Relaxed structures: Pmc21 AlInN2(110) [wurtzite (10-10)] on I-4 ZnGa2S4(100)

3 cells of AlInN2(110) on 2 of ZnGa2S4(100), with [001] along [010]; the film is strained by +3.9% and −1.7% in the plane and −1.0% along its normal. The learned potential PET-MAD placed the film on the substrate, for up to three pairs of terminations. DFT then relaxed up to 6 Å on each side of the interface, with the rest of the substrate held and the rest of the film rigid, and the same atoms of each slab alone.

The interface (42 Al, 28 Ga, 42 In, 84 N, 56 S and 14 Zn atoms), relaxed in r2SCAN+rVV10:
266
Lattice="5.2788 0 0 0 20.6733 0 0 0 51.84" pbc="T T F"
S 1.373 1.212 6.804
S 1.373 11.549 6.804
S 3.924 3.956 6.916
S 3.924 14.292 6.916
Ga 2.604 2.518 8.044
Ga 2.604 12.855 8.044
Zn 0.304 0.399 8.527
Zn 0.304 10.736 8.527
Ga 4.95 4.748 8.639
Ga 4.95 15.085 8.639
S 1.371 3.785 9.648
S 3.95 6.545 9.557
S 1.383 8.983 9.6
S 1.371 14.122 9.648
S 3.95 16.881 9.557
S 1.383 19.32 9.6
S 3.9 1.396 9.663
S 3.9 11.732 9.663
Ga 2.666 10.332 10.947
Ga 2.666 20.668 10.947
Zn 2.616 5.214 10.982
Ga 0.016 7.769 10.956
Zn 2.616 15.55 10.982
Ga 0.016 18.106 10.956
S 1.312 1.339 12.22
S 1.312 11.676 12.22
S 4.01 3.832 12.259
S 3.907 8.981 12.293
S 4.01 14.169 12.259
S 3.907 19.317 12.293
S 1.33 6.544 12.355
S 1.33 16.881 12.355
Zn 0 0 13.599
Ga 2.639 2.584 13.599
Ga 0 5.168 13.599
Zn 0 10.337 13.599
Ga 2.639 12.921 13.599
Ga 0 15.505 13.599
S 1.26 3.813 14.935
S 3.942 6.524 14.858
S 1.38 8.981 14.901
S 1.26 14.149 14.935
S 3.942 16.861 14.858
S 1.38 19.318 14.901
S 3.976 1.356 14.978
S 3.976 11.692 14.978
Ga 2.639 0 16.238
Zn 2.639 5.168 16.238
Ga 0 7.753 16.238
Ga 2.639 10.337 16.238
Zn 2.639 15.505 16.238
Ga 0 18.089 16.238
S 1.302 1.356 17.498
S 4.019 3.813 17.541
S 1.302 11.692 17.498
S 4.019 14.149 17.541
S 1.337 6.524 17.618
S 3.899 8.981 17.575
S 1.337 16.861 17.618
S 3.899 19.318 17.575
Zn 0 0 18.877
Ga 2.639 2.584 18.877
Ga 0 5.168 18.877
Zn 0 10.337 18.877
Ga 2.639 12.921 18.877
Ga 0 15.505 18.877
S 3.943 6.564 20.073
S 1.409 8.944 20.102
S 3.906 1.3 20.249
S 1.25 3.837 20.21
S 4.032 11.703 20.246
S 1.345 14.229 20.241
S 3.953 16.843 20.19
S 1.316 19.214 20.155
Zn 2.649 5.237 21.421
Ga 0.019 7.757 21.435
Ga 2.687 10.298 21.405
Ga 2.553 20.549 21.466
Ga 0.022 17.989 21.629
Zn 2.61 15.687 21.775
S 1.112 1.346 22.515
S 1.419 11.743 22.564
S 3.905 3.753 22.672
S 3.913 8.919 22.808
S 3.838 19.255 22.845
S 1.344 6.579 22.874
S 4.28 14.533 22.984
S 1.239 16.933 23.226
Ga 0.284 4.783 23.671
Zn 5.202 10.539 23.731
Ga 2.909 12.974 23.841
Zn 4.928 0.312 23.932
Ga 2.395 2.512 24.028
Ga 0.002 15.371 24.992
S 3.091 0.752 25.197
S 4.179 11.788 25.186
S 1.247 3.891 25.386
S 1.848 14.176 25.405
N 4.862 15.398 26.91
N 5.025 8.414 27.334
Al 3.065 15.08 27.301
In 3.169 18.532 27.296
N 5.241 18.457 27.268
N 5.065 1.512 27.448
In 3.195 4.687 27.408
Al 3.289 1.317 27.497
In 3.188 11.591 27.511
N 5.25 4.629 27.594
Al 3.29 8.225 27.664
N 5.262 11.538 27.87
N 2.306 16.659 27.92
Al 0.427 16.837 28.011
N 2.398 2.853 28.096
In 0.482 6.602 28.128
N 2.375 9.737 28.124
In 0.463 13.519 28.095
In 0.487 20.361 28.107
Al 0.514 2.955 28.265
N 2.651 6.587 28.26
Al 0.499 9.843 28.273
N 2.651 13.555 28.297
N 2.655 20.358 28.268
N 0.008 16.664 29.925
In 3.102 16.784 30.013
In 3.178 2.978 30.125
Al 3.192 6.496 30.149
Al 3.165 13.464 30.136
Al 3.183 20.28 30.124
N 0.067 2.884 30.154
N 5.05 6.658 30.192
N 0.041 9.742 30.173
In 3.158 9.9 30.177
N 5.029 13.64 30.15
N 5.049 20.414 30.183
N 2.414 1.134 30.904
N 2.41 8.032 30.905
In 0.462 11.744 30.938
N 2.387 14.997 30.905
Al 0.538 1.252 31.012
In 0.499 4.824 31.003
Al 0.535 8.142 31.032
Al 0.514 15.103 30.985
In 0.475 18.584 30.979
N 2.67 18.646 31.044
N 2.688 4.883 31.061
N 2.67 11.827 31.056
N 0.053 1.218 32.86
In 3.154 1.3 32.891
Al 3.177 4.817 32.928
N 0.053 8.11 32.86
In 3.154 8.191 32.891
Al 3.177 11.709 32.928
N 0.053 15.001 32.86
In 3.154 15.083 32.891
Al 3.177 18.6 32.928
N 5.051 4.937 33.022
N 5.051 11.828 33.022
N 5.051 18.719 33.022
N 2.412 6.362 33.726
N 2.412 13.253 33.726
N 2.412 20.144 33.726
Al 0.538 6.479 33.82
Al 0.538 13.37 33.82
Al 0.538 20.262 33.82
In 0.515 3.106 33.855
N 2.695 3.185 33.887
In 0.515 9.997 33.855
N 2.695 10.076 33.887
In 0.515 16.888 33.855
N 2.695 16.968 33.887
N 0.053 6.417 35.688
In 3.154 6.499 35.719
N 0.053 13.308 35.688
In 3.154 13.39 35.719
N 0.053 20.199 35.688
In 3.154 20.281 35.719
Al 3.177 3.125 35.756
N 5.051 3.244 35.85
Al 3.177 10.016 35.756
N 5.051 10.135 35.85
Al 3.177 16.907 35.756
N 5.051 17.026 35.85
N 2.412 4.669 36.554
Al 0.538 4.787 36.648
N 2.412 11.56 36.554
Al 0.538 11.678 36.648
N 2.412 18.451 36.554
Al 0.538 18.569 36.648
In 0.515 1.413 36.683
N 2.695 1.493 36.715
In 0.515 8.304 36.683
N 2.695 8.384 36.715
In 0.515 15.195 36.683
N 2.695 15.275 36.715
N 0.053 4.724 38.516
In 3.154 4.806 38.547
N 0.053 11.615 38.516
In 3.154 11.697 38.547
N 0.053 18.506 38.516
In 3.154 18.588 38.547
Al 3.177 1.432 38.584
Al 3.177 8.323 38.584
Al 3.177 15.214 38.584
N 5.051 1.551 38.678
N 5.051 8.442 38.678
N 5.051 15.333 38.678
N 2.412 2.976 39.382
N 2.412 9.867 39.382
N 2.412 16.759 39.382
Al 0.538 3.094 39.476
In 0.515 6.611 39.511
N 2.695 6.691 39.542
Al 0.538 9.985 39.476
In 0.515 13.502 39.511
N 2.695 13.582 39.542
Al 0.538 16.876 39.476
In 0.515 20.394 39.511
N 2.695 20.473 39.542
N 0.033 3.017 41.345
N 0.033 9.908 41.345
N 0.033 16.799 41.345
In 3.123 3.094 41.408
Al 3.165 6.642 41.403
In 3.123 9.986 41.408
Al 3.165 13.533 41.403
In 3.123 16.877 41.408
Al 3.165 20.424 41.403
N 5.046 6.753 41.506
N 5.046 13.644 41.506
N 5.046 20.535 41.506
N 2.405 1.26 42.23
N 2.405 8.151 42.23
N 2.405 15.042 42.23
Al 0.542 1.402 42.262
In 0.509 4.905 42.271
N 2.687 5.022 42.324
Al 0.542 8.293 42.262
In 0.509 11.796 42.271
N 2.687 11.913 42.324
Al 0.542 15.184 42.262
In 0.509 18.687 42.271
N 2.687 18.805 42.324
N 5.266 1.335 44.147
N 5.266 8.226 44.147
N 5.266 15.118 44.147
In 3.099 1.355 44.308
Al 3.119 4.956 44.252
N 5.005 5.058 44.348
In 3.099 8.246 44.308
Al 3.119 11.847 44.252
N 5.005 11.949 44.348
In 3.099 15.138 44.308
Al 3.119 18.738 44.252
N 5.005 18.84 44.348
Al 0.631 6.598 44.763
Al 0.631 13.489 44.763
Al 0.631 20.38 44.763
In 0.578 3.229 44.995
N 2.63 3.304 44.97
In 0.578 10.12 44.995
N 2.63 10.196 44.97
In 0.578 17.011 44.995
N 2.63 17.087 44.97
N 2.363 6.438 45.055
N 2.363 13.329 45.055
N 2.363 20.22 45.055

The strained slab of Pmc21 AlInN2(110) [wurtzite (10-10)] alone (42 Al, 42 In and 84 N atoms), relaxed in r2SCAN+rVV10:
168
Lattice="5.2788 0 0 0 20.6733 0 0 0 30.72" pbc="T T F"
N 5.005 1.49 6.491
N 5.005 8.381 6.491
N 5.005 15.272 6.491
N 0.002 4.619 6.6
In 3.226 4.691 6.556
N 0.003 11.51 6.6
In 3.227 11.582 6.556
N 0.003 18.401 6.6
In 3.227 18.473 6.556
Al 3.275 1.323 6.795
Al 3.275 8.214 6.795
Al 3.275 15.105 6.795
N 2.371 2.867 7.219
In 0.469 6.572 7.244
N 2.371 9.758 7.219
In 0.469 13.463 7.244
N 2.371 16.649 7.219
In 0.469 20.354 7.244
Al 0.482 2.964 7.301
Al 0.483 9.855 7.301
Al 0.482 16.746 7.301
N 2.638 6.58 7.413
N 2.638 13.471 7.413
N 2.638 20.362 7.413
N 0.047 2.896 9.238
N 0.047 9.787 9.238
N 0.047 16.678 9.238
In 3.153 3.013 9.284
Al 3.183 6.513 9.295
N 5.045 6.666 9.332
In 3.153 9.904 9.284
Al 3.183 13.405 9.295
N 5.045 13.557 9.332
In 3.153 16.795 9.284
Al 3.183 20.296 9.295
N 5.044 20.448 9.332
N 2.408 1.163 10.052
In 0.484 4.83 10.147
N 2.408 8.054 10.052
In 0.484 11.721 10.147
N 2.408 14.946 10.052
In 0.484 18.612 10.147
Al 0.527 1.278 10.154
N 2.676 4.902 10.22
Al 0.527 8.17 10.154
N 2.676 11.793 10.22
Al 0.526 15.061 10.154
N 2.676 18.684 10.22
N 0.057 1.226 12.019
In 3.158 1.307 12.049
N 0.057 8.117 12.019
In 3.158 8.198 12.049
N 0.057 15.008 12.019
In 3.158 15.09 12.049
Al 3.18 4.824 12.087
Al 3.18 11.716 12.087
Al 3.18 18.607 12.087
N 5.054 4.944 12.181
N 5.054 11.835 12.181
N 5.054 18.726 12.181
N 2.415 6.369 12.885
N 2.415 13.26 12.885
N 2.415 20.151 12.885
In 0.518 3.113 13.014
N 2.698 3.192 13.045
Al 0.541 6.486 12.979
In 0.518 10.004 13.014
N 2.698 10.084 13.045
Al 0.541 13.377 12.979
In 0.518 16.895 13.014
N 2.698 16.975 13.045
Al 0.541 20.268 12.979
N 0.057 6.424 14.847
N 0.057 13.315 14.847
N 0.057 20.206 14.847
Al 3.18 3.132 14.915
In 3.158 6.506 14.877
Al 3.18 10.023 14.915
In 3.158 13.397 14.877
Al 3.18 16.914 14.915
In 3.158 20.288 14.877
N 5.054 3.251 15.008
N 5.054 10.142 15.008
N 5.054 17.033 15.008
N 2.415 4.676 15.713
N 2.415 11.567 15.713
N 2.415 18.458 15.713
In 0.518 1.42 15.842
Al 0.541 4.794 15.806
In 0.518 8.311 15.842
Al 0.541 11.685 15.806
In 0.518 15.202 15.842
Al 0.541 18.576 15.806
N 2.698 1.5 15.873
N 2.698 8.391 15.873
N 2.698 15.282 15.873
Al 3.18 1.439 17.742
N 0.057 4.731 17.674
In 3.158 4.813 17.705
Al 3.18 8.33 17.742
N 0.057 11.622 17.674
In 3.158 11.704 17.705
Al 3.18 15.221 17.742
N 0.057 18.513 17.674
In 3.158 18.595 17.705
N 5.054 1.558 17.836
N 5.054 8.449 17.836
N 5.054 15.34 17.836
N 2.415 2.983 18.541
N 2.415 9.874 18.541
N 2.415 16.766 18.541
Al 0.541 3.101 18.634
Al 0.541 9.992 18.634
Al 0.541 16.883 18.634
In 0.518 6.618 18.67
N 2.698 6.698 18.701
In 0.518 13.509 18.67
N 2.698 13.589 18.701
In 0.518 20.401 18.67
N 2.698 20.48 18.701
N 0.036 3.024 20.503
N 0.036 9.915 20.503
N 0.036 16.806 20.503
In 3.126 3.101 20.567
Al 3.168 6.649 20.561
In 3.126 9.993 20.567
Al 3.168 13.54 20.561
In 3.126 16.884 20.567
Al 3.168 20.431 20.561
N 5.049 6.76 20.665
N 5.049 13.651 20.665
N 5.049 20.542 20.665
N 2.409 1.267 21.388
Al 0.545 1.409 21.421
In 0.512 4.912 21.429
N 2.409 8.158 21.388
Al 0.545 8.3 21.421
In 0.512 11.803 21.429
N 2.409 15.049 21.388
Al 0.545 15.191 21.421
In 0.512 18.694 21.429
N 2.69 5.029 21.483
N 2.69 11.92 21.483
N 2.69 18.811 21.483
N 5.269 1.342 23.306
N 5.269 8.233 23.306
N 5.269 15.125 23.306
Al 3.122 4.963 23.411
Al 3.122 11.854 23.411
Al 3.122 18.745 23.411
In 3.102 1.362 23.467
N 5.008 5.065 23.506
In 3.102 8.254 23.467
N 5.008 11.956 23.506
In 3.102 15.145 23.467
N 5.008 18.847 23.506
Al 0.634 6.605 23.922
Al 0.634 13.496 23.922
Al 0.634 20.387 23.922
N 2.633 3.312 24.128
N 2.633 10.203 24.128
N 2.633 17.094 24.128
In 0.581 3.236 24.153
N 2.366 6.445 24.214
In 0.581 10.127 24.153
N 2.366 13.336 24.214
In 0.581 17.018 24.153
N 2.366 20.227 24.214
